Relaxed structures: I-42d AgGaTe2(101) on Fd-3m Si(100)

3 cells of AgGaTe2(101) on 9 of Si(100), with [13-1] along [011]; the film is strained by +4.2% and −1.4% in the plane and −1.4% along its normal. The learned potential PET-MAD placed the film on the substrate, for up to three pairs of terminations. DFT then relaxed up to 6 Å on each side of the interface, with the rest of the substrate held and the rest of the film rigid, and the same atoms of each slab alone.

The interface (24 Ag, 24 Ga, 18 H, 153 Si and 48 Te atoms), relaxed in r2SCAN+rVV10:
267
Lattice="-11.5209 0 0 -3.8403 -11.5209 0 0 0 60.48" pbc="T T F"
H -13.438 -9.861 7.569
H -9.598 -9.861 7.569
H -5.758 -9.861 7.569
H -13.438 -6.021 7.569
H -9.598 -6.021 7.569
H -5.758 -6.021 7.569
H -9.598 -2.181 7.569
H -5.758 -2.181 7.569
H -1.918 -2.181 7.569
H -13.447 -7.83 8.719
H -9.606 -7.83 8.719
H -5.766 -7.83 8.719
H -9.606 -3.99 8.719
H -5.766 -3.99 8.719
H -1.926 -3.99 8.719
H -9.606 -0.15 8.719
H -5.766 -0.15 8.719
H -1.926 -0.15 8.719
Si -13.441 -9.298 8.942
Si -9.601 -9.298 8.942
Si -5.761 -9.298 8.942
Si -9.601 -5.457 8.942
Si -5.761 -5.457 8.942
Si -1.92 -5.457 8.942
Si -9.601 -1.617 8.942
Si -5.761 -1.617 8.942
Si -1.92 -1.617 8.942
Si -11.522 -9.625 10.234
Si -7.682 -9.625 10.234
Si -3.842 -9.625 10.234
Si -11.522 -5.785 10.234
Si -7.682 -5.785 10.234
Si -3.842 -5.785 10.234
Si -11.522 -1.945 10.234
Si -7.682 -1.945 10.234
Si -3.842 -1.945 10.234
Si -11.521 -7.703 11.59
Si -7.68 -7.703 11.59
Si -3.84 -7.703 11.59
Si -11.521 -3.863 11.59
Si -7.68 -3.863 11.59
Si -3.84 -3.863 11.59
Si -11.521 -0.022 11.59
Si -7.68 -0.022 11.59
Si -3.84 -0.022 11.59
Si -13.441 -11.519 12.946
Si -9.601 -11.519 12.946
Si -5.761 -11.519 12.946
Si -13.441 -7.679 12.946
Si -9.601 -7.679 12.946
Si -5.761 -7.679 12.946
Si -9.601 -3.838 12.946
Si -5.761 -3.838 12.946
Si -1.921 -3.838 12.946
Si -13.441 -9.601 14.301
Si -9.601 -9.601 14.301
Si -5.76 -9.601 14.301
Si -9.601 -5.76 14.301
Si -5.76 -5.76 14.301
Si -1.92 -5.76 14.301
Si -9.601 -1.92 14.301
Si -5.76 -1.92 14.301
Si -1.92 -1.92 14.301
Si -11.521 -9.601 15.658
Si -7.681 -9.601 15.658
Si -3.84 -9.601 15.658
Si -11.521 -5.76 15.658
Si -7.681 -5.76 15.658
Si -3.84 -5.76 15.658
Si -11.521 -1.92 15.658
Si -7.681 -1.92 15.658
Si -3.84 -1.92 15.658
Si -11.521 -7.681 17.016
Si -7.681 -7.681 17.016
Si -3.84 -7.681 17.016
Si -11.521 -3.84 17.016
Si -7.681 -3.84 17.016
Si -3.84 -3.84 17.016
Si -7.681 0 17.016
Si -3.84 0 17.016
Si 0 0 17.016
Si -13.441 -7.681 18.374
Si -9.601 -7.681 18.374
Si -5.76 -7.681 18.374
Si -9.601 -3.84 18.374
Si -5.76 -3.84 18.374
Si -1.92 -3.84 18.374
Si -9.601 0 18.374
Si -5.76 0 18.374
Si -1.92 0 18.374
Si -13.441 -9.601 19.732
Si -9.601 -9.601 19.732
Si -5.76 -9.601 19.732
Si -9.601 -5.76 19.732
Si -5.76 -5.76 19.732
Si -1.92 -5.76 19.732
Si -9.601 -1.92 19.732
Si -5.76 -1.92 19.732
Si -1.92 -1.92 19.732
Si -11.521 -9.601 21.089
Si -7.681 -9.601 21.089
Si -3.84 -9.601 21.089
Si -11.521 -5.76 21.089
Si -7.681 -5.76 21.089
Si -3.84 -5.76 21.089
Si -11.521 -1.92 21.089
Si -7.681 -1.92 21.089
Si -3.84 -1.92 21.089
Si -11.521 -7.681 22.447
Si -7.681 -7.681 22.447
Si -3.84 -7.681 22.447
Si -11.521 -3.84 22.447
Si -7.681 -3.84 22.447
Si -3.84 -3.84 22.447
Si -7.681 0 22.447
Si -3.84 0 22.447
Si 0 0 22.447
Si -13.441 -7.681 23.805
Si -9.601 -7.681 23.805
Si -5.76 -7.681 23.805
Si -9.601 -3.84 23.805
Si -5.76 -3.84 23.805
Si -1.92 -3.84 23.805
Si -9.601 0 23.805
Si -5.76 0 23.805
Si -1.92 0 23.805
Si -13.441 -9.601 25.163
Si -9.601 -9.601 25.163
Si -5.76 -9.601 25.163
Si -9.601 -5.76 25.163
Si -5.76 -5.76 25.163
Si -1.92 -5.76 25.163
Si -9.601 -1.92 25.163
Si -5.76 -1.92 25.163
Si -1.92 -1.92 25.163
Si -3.845 -9.659 26.489
Si -7.674 -9.537 26.501
Si -11.527 -5.76 26.536
Si -3.841 -5.797 26.466
Si -11.539 -1.971 26.545
Si -7.674 -1.907 26.546
Si -3.834 -1.843 26.485
Si -11.527 -9.605 26.583
Si -7.673 -5.736 26.558
Si -3.859 -3.821 27.701
Si -3.843 -7.736 27.796
Si -7.684 -11.428 27.854
Si -7.689 -7.663 27.924
Si -11.571 -7.646 27.933
Si -7.652 -3.809 27.933
Si -0.031 -0.042 27.876
Si -11.5 -3.881 27.957
Si -7.675 -0.023 27.969
Si -5.702 -7.723 29.208
Si -2.029 -3.924 29.169
Si -5.646 -3.798 29.192
Si -5.776 -11.431 29.28
Si -13.546 -7.699 29.277
Si -9.643 -7.676 29.282
Si -9.555 -3.832 29.335
Si -9.673 -0.041 29.255
Si -5.685 -0.006 29.299
Si -2.729 -1.924 30.156
Si -5.281 -5.758 30.397
Si -2.795 -5.767 30.456
Si -5.031 -1.931 30.516
Si -13.516 -9.635 30.585
Si -9.835 -9.608 30.614
Si -9.267 -5.78 30.592
Si -10.019 -1.926 30.639
Si -5.433 -9.558 30.706
Ag -12.205 -2.458 31.763
Te -7.668 -9.103 32.043
Ag -7.265 -5.829 31.96
Ag -11.745 -10.062 32.136
Ag -3.588 -9.553 32.448
Te -8.241 -1.402 32.473
Te -13.053 -5.122 32.605
Ag -10.1 -5.699 32.885
Ag -5.406 -2.034 32.923
Te -5.723 -4.701 33.949
Te -0.699 -0.636 33.903
Te -10.864 -8.377 34.102
Ga -9.815 -1.566 34.542
Ga -8.518 -9.434 34.613
Ga -3.269 -5.562 34.561
Te -3.468 -8.186 35.024
Te -9.843 -4.203 35.216
Te -4.735 -0.506 35.161
Ga -12.636 -9.008 35.925
Ga -7.473 -5.148 35.895
Ga -2.317 -1.314 35.861
Te -7.576 -7.786 36.463
Te -2.483 -3.925 36.493
Te -8.885 -0.075 36.516
Ag -5.143 -8.726 37.311
Ag -11.544 -4.886 37.311
Ag -6.424 -1.046 37.311
Te -5.326 -11.433 37.96
Te -11.727 -7.593 37.96
Te -6.606 -3.752 37.96
Ag -9.178 -8.36 38.717
Ag -4.058 -4.519 38.717
Ag -10.458 -0.679 38.717
Te -9.296 -11.054 39.421
Te -4.175 -7.213 39.421
Te -10.576 -3.373 39.421
Ga -13.261 -7.969 40.062
Ga -8.141 -4.129 40.062
Ga -3.021 -0.288 40.062
Te -13.307 -10.56 40.727
Te -8.187 -6.719 40.727
Te -3.066 -2.879 40.727
Ga -10.948 -11.487 41.424
Ga -5.827 -7.647 41.424
Ga -12.228 -3.806 41.424
Te -5.963 -10.256 42.008
Te -12.364 -6.416 42.008
Te -7.243 -2.576 42.008
Ag -15.011 -11.206 42.83
Ag -9.891 -7.366 42.83
Ag -4.771 -3.525 42.83
Te -10.074 -10.072 43.479
Te -4.953 -6.232 43.479
Te -11.354 -2.391 43.479
Ag -7.525 -10.839 44.237
Ag -2.405 -6.999 44.237
Ag -8.805 -3.158 44.237
Te -14.043 -9.693 44.941
Te -8.923 -5.853 44.941
Te -3.802 -2.012 44.941
Ga -11.608 -10.448 45.581
Ga -6.488 -6.608 45.581
Ga -1.368 -2.768 45.581
Te -6.534 -9.199 46.247
Te -12.934 -5.358 46.247
Te -7.814 -1.518 46.247
Ga -4.174 -10.126 46.944
Ga -10.575 -6.286 46.944
Ga -5.454 -2.446 46.944
Te -10.711 -8.896 47.527
Te -5.59 -5.055 47.527
Te -0.47 -1.215 47.527
Ag -8.246 -9.882 48.37
Ag -3.126 -6.042 48.37
Ag -9.527 -2.202 48.37
Te -3.324 -8.737 49.014
Te -9.724 -4.897 49.014
Te -4.604 -1.057 49.014
Ag -12.226 -9.257 49.859
Ag -7.106 -5.417 49.859
Ag -1.986 -1.576 49.859
Te -7.241 -8.197 50.358
Te -2.12 -4.357 50.358
Te -8.521 -0.517 50.358
Ga -4.853 -9.116 51.137
Ga -11.253 -5.275 51.137
Ga -6.133 -1.435 51.137
Ga -9.232 -9.08 51.747
Ga -4.111 -5.239 51.747
Ga -10.512 -1.399 51.747
Te -11.428 -7.762 52.072
Te -6.308 -3.921 52.072
Te -1.188 -0.081 52.072
Te -9.023 -11.327 52.95
Te -3.903 -7.487 52.95
Te -10.303 -3.646 52.95

The strained slab of I-42d AgGaTe2(101) alone (24 Ag, 24 Ga and 48 Te atoms), relaxed in r2SCAN+rVV10:
96
Lattice="-11.5209 0 0 -3.8403 -11.5209 0 0 0 34.56" pbc="T T F"
Te -7.34 -9.246 6.875
Te -2.22 -5.406 6.876
Te -8.62 -1.565 6.876
Ag -11.607 -10.704 7.571
Ag -6.487 -6.864 7.571
Ag -1.366 -3.024 7.572
Ag -5.043 -9.391 8.319
Ag -11.443 -5.551 8.319
Ag -6.323 -1.711 8.319
Te -10.962 -8.392 8.677
Te -5.841 -4.552 8.677
Te -0.721 -0.711 8.677
Ga -8.484 -9.218 9.194
Ga -3.364 -5.377 9.194
Ga -9.764 -1.537 9.194
Te -3.466 -7.963 9.989
Te -9.866 -4.123 9.989
Te -4.746 -0.283 9.989
Ga -12.627 -8.947 10.651
Ga -7.507 -5.107 10.651
Ga -2.386 -1.266 10.651
Te -7.673 -7.701 11.23
Te -2.553 -3.861 11.23
Te -8.953 -0.02 11.23
Ag -5.205 -8.647 12.061
Ag -11.605 -4.807 12.061
Ag -6.485 -0.967 12.061
Te -5.388 -11.354 12.71
Te -11.788 -7.513 12.71
Te -6.668 -3.673 12.71
Ag -9.24 -8.28 13.468
Ag -4.119 -4.44 13.468
Ag -10.52 -0.6 13.468
Te -9.357 -10.975 14.172
Te -4.237 -7.134 14.172
Te -10.637 -3.294 14.172
Ga -13.323 -7.89 14.812
Ga -8.203 -4.05 14.812
Ga -3.082 -0.209 14.812
Te -13.369 -10.48 15.478
Te -8.248 -6.64 15.478
Te -3.128 -2.8 15.478
Ga -11.009 -11.408 16.175
Ga -5.889 -7.568 16.175
Ga -12.289 -3.727 16.175
Te -6.025 -10.177 16.758
Te -12.425 -6.337 16.758
Te -7.305 -2.497 16.758
Ag -15.073 -11.127 17.58
Ag -9.952 -7.287 17.58
Ag -4.832 -3.446 17.58
Te -10.135 -9.993 18.23
Te -5.015 -6.152 18.23
Te -11.415 -2.312 18.23
Ag -7.587 -10.76 18.987
Ag -2.466 -6.92 18.987
Ag -8.867 -3.079 18.987
Te -14.105 -9.614 19.691
Te -8.984 -5.774 19.691
Te -3.864 -1.933 19.691
Ga -11.67 -10.369 20.331
Ga -6.55 -6.529 20.331
Ga -1.429 -2.689 20.331
Te -6.595 -9.12 20.997
Te -12.996 -5.279 20.997
Te -7.875 -1.439 20.997
Ga -4.236 -10.047 21.694
Ga -10.636 -6.207 21.694
Ga -5.516 -2.366 21.694
Te -10.772 -8.816 22.277
Te -5.652 -4.976 22.277
Te -0.531 -1.136 22.277
Ag -8.308 -9.803 23.12
Ag -3.188 -5.963 23.12
Ag -9.588 -2.123 23.12
Te -3.385 -8.658 23.765
Te -9.786 -4.818 23.765
Te -4.665 -0.978 23.765
Ag -12.288 -9.178 24.609
Ag -7.168 -5.338 24.609
Ag -2.047 -1.497 24.609
Te -7.302 -8.118 25.109
Te -2.182 -4.278 25.109
Te -8.582 -0.438 25.109
Ga -4.914 -9.036 25.887
Ga -11.315 -5.196 25.887
Ga -6.194 -1.356 25.887
Ga -9.293 -9 26.498
Ga -4.173 -5.16 26.498
Ga -10.573 -1.32 26.498
Te -11.49 -7.682 26.822
Te -6.369 -3.842 26.822
Te -1.249 -0.002 26.822
Te -9.085 -11.248 27.701
Te -3.964 -7.407 27.701
Te -10.365 -3.567 27.701

The interface (24 Ag, 24 Ga, 18 H, 153 Si and 48 Te atoms), relaxed in r2SCAN+rVV10:
267
Lattice="-11.5209 0 0 -3.8403 -11.5209 0 0 0 60.48" pbc="T T F"
H -13.438 -9.861 7.568
H -9.598 -9.861 7.568
H -5.758 -9.861 7.568
H -13.438 -6.021 7.568
H -9.598 -6.021 7.568
H -5.758 -6.021 7.568
H -9.598 -2.181 7.568
H -5.758 -2.181 7.568
H -1.918 -2.181 7.568
H -13.447 -7.83 8.718
H -9.606 -7.83 8.718
H -5.766 -7.83 8.718
H -9.606 -3.99 8.718
H -5.766 -3.99 8.718
H -1.926 -3.99 8.718
H -9.606 -0.15 8.718
H -5.766 -0.15 8.718
H -1.926 -0.15 8.718
Si -13.441 -9.298 8.942
Si -9.601 -9.298 8.942
Si -5.761 -9.298 8.942
Si -9.601 -5.457 8.942
Si -5.761 -5.457 8.942
Si -1.92 -5.457 8.942
Si -9.601 -1.617 8.942
Si -5.761 -1.617 8.942
Si -1.92 -1.617 8.942
Si -11.522 -9.625 10.233
Si -7.682 -9.625 10.233
Si -3.842 -9.625 10.233
Si -11.522 -5.785 10.233
Si -7.682 -5.785 10.233
Si -3.842 -5.785 10.233
Si -11.522 -1.945 10.233
Si -7.682 -1.945 10.233
Si -3.842 -1.945 10.233
Si -11.521 -7.703 11.589
Si -7.68 -7.703 11.589
Si -3.84 -7.703 11.589
Si -11.521 -3.863 11.589
Si -7.68 -3.863 11.589
Si -3.84 -3.863 11.589
Si -11.521 -0.022 11.589
Si -7.68 -0.022 11.589
Si -3.84 -0.022 11.589
Si -13.441 -11.519 12.945
Si -9.601 -11.519 12.945
Si -5.761 -11.519 12.945
Si -13.441 -7.679 12.945
Si -9.601 -7.679 12.945
Si -5.761 -7.679 12.945
Si -9.601 -3.838 12.945
Si -5.761 -3.838 12.945
Si -1.921 -3.838 12.945
Si -13.441 -9.601 14.3
Si -9.601 -9.601 14.3
Si -5.76 -9.601 14.3
Si -9.601 -5.76 14.3
Si -5.76 -5.76 14.3
Si -1.92 -5.76 14.3
Si -9.601 -1.92 14.3
Si -5.76 -1.92 14.3
Si -1.92 -1.92 14.3
Si -11.521 -9.601 15.658
Si -7.681 -9.601 15.658
Si -3.84 -9.601 15.658
Si -11.521 -5.76 15.658
Si -7.681 -5.76 15.658
Si -3.84 -5.76 15.658
Si -11.521 -1.92 15.658
Si -7.681 -1.92 15.658
Si -3.84 -1.92 15.658
Si -11.521 -7.681 17.015
Si -7.681 -7.681 17.015
Si -3.84 -7.681 17.015
Si -11.521 -3.84 17.015
Si -7.681 -3.84 17.015
Si -3.84 -3.84 17.015
Si -7.681 0 17.015
Si -3.84 0 17.015
Si 0 0 17.015
Si -13.441 -7.681 18.373
Si -9.601 -7.681 18.373
Si -5.76 -7.681 18.373
Si -9.601 -3.84 18.373
Si -5.76 -3.84 18.373
Si -1.92 -3.84 18.373
Si -9.601 0 18.373
Si -5.76 0 18.373
Si -1.92 0 18.373
Si -13.441 -9.601 19.731
Si -9.601 -9.601 19.731
Si -5.76 -9.601 19.731
Si -9.601 -5.76 19.731
Si -5.76 -5.76 19.731
Si -1.92 -5.76 19.731
Si -9.601 -1.92 19.731
Si -5.76 -1.92 19.731
Si -1.92 -1.92 19.731
Si -11.521 -9.601 21.089
Si -7.681 -9.601 21.089
Si -3.84 -9.601 21.089
Si -11.521 -5.76 21.089
Si -7.681 -5.76 21.089
Si -3.84 -5.76 21.089
Si -11.521 -1.92 21.089
Si -7.681 -1.92 21.089
Si -3.84 -1.92 21.089
Si -11.521 -7.681 22.446
Si -7.681 -7.681 22.446
Si -3.84 -7.681 22.446
Si -11.521 -3.84 22.446
Si -7.681 -3.84 22.446
Si -3.84 -3.84 22.446
Si -7.681 0 22.446
Si -3.84 0 22.446
Si 0 0 22.446
Si -13.441 -7.681 23.804
Si -9.601 -7.681 23.804
Si -5.76 -7.681 23.804
Si -9.601 -3.84 23.804
Si -5.76 -3.84 23.804
Si -1.92 -3.84 23.804
Si -9.601 0 23.804
Si -5.76 0 23.804
Si -1.92 0 23.804
Si -13.441 -9.601 25.162
Si -9.601 -9.601 25.162
Si -5.76 -9.601 25.162
Si -9.601 -5.76 25.162
Si -5.76 -5.76 25.162
Si -1.92 -5.76 25.162
Si -9.601 -1.92 25.162
Si -5.76 -1.92 25.162
Si -1.92 -1.92 25.162
Si -3.833 -9.679 26.5
Si -11.529 -9.556 26.529
Si -7.693 -9.562 26.527
Si -7.664 -5.771 26.491
Si -3.845 -5.742 26.505
Si -11.514 -1.974 26.514
Si -3.836 -1.877 26.474
Si -11.525 -5.788 26.592
Si -7.696 -1.884 26.567
Si -7.723 -11.499 27.842
Si -3.872 -7.728 27.768
Si -7.643 -3.874 27.84
Si -3.786 -3.768 27.816
Si -11.594 -11.422 27.933
Si -7.707 -7.641 27.904
Si -11.455 -3.841 27.945
Si -11.473 -0.092 27.894
Si -11.544 -7.72 28.013
Si -1.939 -0.061 29.127
Si -9.632 -11.485 29.227
Si -5.75 -7.769 29.188
Si -5.695 -3.787 29.163
Si -13.598 -7.785 29.27
Si -9.483 -3.885 29.283
Si -1.915 -3.87 29.255
Si -9.56 -7.597 29.352
Si -9.634 -0.011 29.439
Si -5.054 -5.778 30.216
Si -2.628 -5.814 30.378
Si -5.347 -9.715 30.479
Si -10.404 -5.684 30.541
Si -8.722 -1.965 30.466
Si -6.255 -1.893 30.501
Si -2.249 -1.925 30.51
Si -14.433 -9.61 30.604
Si -9.307 -9.598 30.601
Ga -7.312 -9.937 31.947
Te -11.266 -8.914 31.993
Te -0.489 -1.453 32.297
Ga -9.517 -2.49 32.622
Te -5.358 -5.232 32.665
Te -4.512 -1.229 32.737
Ga -2.806 -6.189 32.755
Te -9.579 -5.184 33.044
Te -3.131 -8.925 33.199
Ga -12.343 -10.064 34.026
Ga -2.323 -2.227 34.033
Ga -7.326 -6.191 34.064
Te -7.515 -8.784 34.385
Te -8.675 -1.083 34.691
Te -2.102 -4.78 34.828
Ag -5.99 -1.799 35.117
Ag -5.036 -9.522 35.335
Ag -11.104 -5.862 35.299
Te -11.541 -8.52 36.027
Te -6.497 -4.569 36.019
Te -1.38 -0.722 36.034
Ag -8.969 -9.251 36.785
Ag -3.979 -5.401 36.802
Ag -10.396 -1.56 36.844
Te -3.994 -8.095 37.48
Te -10.394 -4.255 37.48
Te -5.274 -0.415 37.48
Ga -13.08 -8.851 38.12
Ga -7.959 -5.011 38.12
Ga -2.839 -1.17 38.12
Te -13.125 -11.441 38.786
Te -8.005 -7.601 38.786
Te -2.885 -3.761 38.786
Ga -5.646 -8.529 39.483
Ga -12.046 -4.688 39.483
Ga -6.926 -0.848 39.483
Te -5.782 -11.138 40.066
Te -12.182 -7.298 40.066
Te -7.062 -3.458 40.066
Ag -9.709 -8.248 40.889
Ag -4.589 -4.407 40.889
Ag -10.989 -0.567 40.889
Te -9.892 -10.954 41.538
Te -4.772 -7.114 41.538
Te -11.172 -3.273 41.538
Ag -13.744 -7.881 42.295
Ag -8.624 -4.04 42.295
Ag -3.503 -0.2 42.295
Te -13.862 -10.575 42.999
Te -8.741 -6.735 42.999
Te -3.621 -2.894 42.999
Ga -11.427 -11.33 43.64
Ga -6.306 -7.49 43.64
Ga -12.707 -3.65 43.64
Te -6.352 -10.081 44.306
Te -12.752 -6.24 44.306
Te -7.632 -2.4 44.306
Ga -3.993 -11.008 45.003
Ga -10.393 -7.168 45.003
Ga -5.273 -3.328 45.003
Te -10.529 -9.777 45.586
Te -5.409 -5.937 45.586
Te -11.809 -2.097 45.586
Ag -8.056 -10.727 46.408
Ag -2.936 -6.887 46.408
Ag -9.336 -3.047 46.408
Te -14.64 -9.593 47.057
Te -9.519 -5.753 47.057
Te -4.399 -1.913 47.057
Ag -12.091 -10.36 47.815
Ag -6.971 -6.52 47.815
Ag -1.85 -2.679 47.815
Te -7.093 -9.19 48.527
Te -1.973 -5.35 48.527
Te -8.373 -1.51 48.527
Ga -4.66 -9.926 49.163
Ga -11.061 -6.086 49.163
Ga -5.941 -2.246 49.163
Te -11.089 -8.702 49.809
Te -5.969 -4.861 49.809
Te -0.848 -1.021 49.809
Ga -8.705 -9.557 50.594
Ga -3.585 -5.717 50.594
Ga -9.986 -1.877 50.594
Te -3.54 -8.393 51.034
Te -9.941 -4.553 51.034
Te -4.82 -0.712 51.034
Ag -12.781 -10.065 51.496
Ag -7.661 -6.225 51.496
Ag -2.54 -2.385 51.496
Ag -5.87 -8.409 52.225
Ag -12.271 -4.568 52.225
Ag -7.15 -0.728 52.225
Te -8.383 -8.442 52.92
Te -3.263 -4.601 52.92
Te -9.664 -0.761 52.92

The strained slab of I-42d AgGaTe2(101) alone (24 Ag, 24 Ga and 48 Te atoms), relaxed in r2SCAN+rVV10:
96
Lattice="-11.5209 0 0 -3.8403 -11.5209 0 0 0 34.56" pbc="T T F"
Te -10.729 -9.418 6.842
Te -5.609 -5.577 6.839
Te -12.008 -1.737 6.842
Te -3.277 -9.025 7.853
Te -9.676 -5.186 7.853
Te -4.557 -1.346 7.853
Ga -8.71 -10.304 8.099
Ga -3.591 -6.462 8.098
Ga -9.989 -2.623 8.098
Ga -12.458 -9.838 8.726
Ga -7.336 -5.998 8.726
Ga -2.217 -2.158 8.726
Te -7.292 -8.633 9.438
Te -2.171 -4.793 9.437
Te -8.571 -0.952 9.438
Ag -4.761 -9.656 10.124
Ag -11.161 -5.816 10.123
Ag -6.04 -1.976 10.124
Te -11.579 -8.48 10.823
Te -6.459 -4.64 10.824
Te -1.338 -0.799 10.824
Ag -9.002 -9.223 11.554
Ag -3.881 -5.383 11.554
Ag -10.281 -1.543 11.554
Te -4.007 -8.075 12.292
Te -10.408 -4.235 12.292
Te -5.287 -0.395 12.292
Ga -13.093 -8.831 12.933
Ga -7.973 -4.99 12.933
Ga -2.852 -1.15 12.933
Te -13.139 -11.421 13.598
Te -8.018 -7.581 13.598
Te -2.898 -3.741 13.598
Ga -5.659 -8.508 14.295
Ga -12.06 -4.668 14.295
Ga -6.939 -0.828 14.295
Te -5.795 -11.118 14.879
Te -12.195 -7.278 14.879
Te -7.075 -3.437 14.879
Ag -9.723 -8.227 15.701
Ag -4.602 -4.387 15.701
Ag -11.003 -0.547 15.701
Te -9.905 -10.934 16.35
Te -4.785 -7.093 16.35
Te -11.186 -3.253 16.35
Ag -13.758 -7.86 17.107
Ag -8.637 -4.02 17.107
Ag -3.517 -0.18 17.107
Te -13.875 -10.555 17.812
Te -8.755 -6.714 17.812
Te -3.634 -2.874 17.812
Ga -11.44 -11.31 18.452
Ga -6.32 -7.47 18.452
Ga -12.72 -3.629 18.452
Te -6.365 -10.06 19.118
Te -12.766 -6.22 19.118
Te -7.646 -2.38 19.118
Ga -4.006 -10.988 19.815
Ga -10.407 -7.147 19.815
Ga -5.286 -3.307 19.815
Te -10.543 -9.757 20.398
Te -5.422 -5.917 20.398
Te -11.823 -2.076 20.398
Ag -8.07 -10.707 21.22
Ag -2.949 -6.867 21.22
Ag -9.35 -3.026 21.22
Te -14.653 -9.573 21.869
Te -9.533 -5.732 21.869
Te -4.412 -1.892 21.869
Ag -12.105 -10.34 22.627
Ag -6.984 -6.5 22.627
Ag -1.864 -2.659 22.627
Te -7.106 -9.17 23.34
Te -1.986 -5.33 23.34
Te -8.386 -1.489 23.34
Ga -4.674 -9.906 23.975
Ga -11.074 -6.066 23.975
Ga -5.954 -2.225 23.975
Te -11.102 -8.681 24.621
Te -5.982 -4.841 24.621
Te -0.862 -1.001 24.621
Ga -8.719 -9.537 25.406
Ga -3.598 -5.697 25.406
Ga -9.999 -1.856 25.406
Te -3.554 -8.373 25.846
Te -9.954 -4.532 25.846
Te -4.834 -0.692 25.846
Ag -12.795 -10.045 26.308
Ag -7.674 -6.205 26.308
Ag -2.554 -2.364 26.308
Ag -5.883 -8.388 27.037
Ag -12.284 -4.548 27.037
Ag -7.163 -0.708 27.037
Te -8.397 -8.421 27.732
Te -3.277 -4.581 27.732
Te -9.677 -0.741 27.732
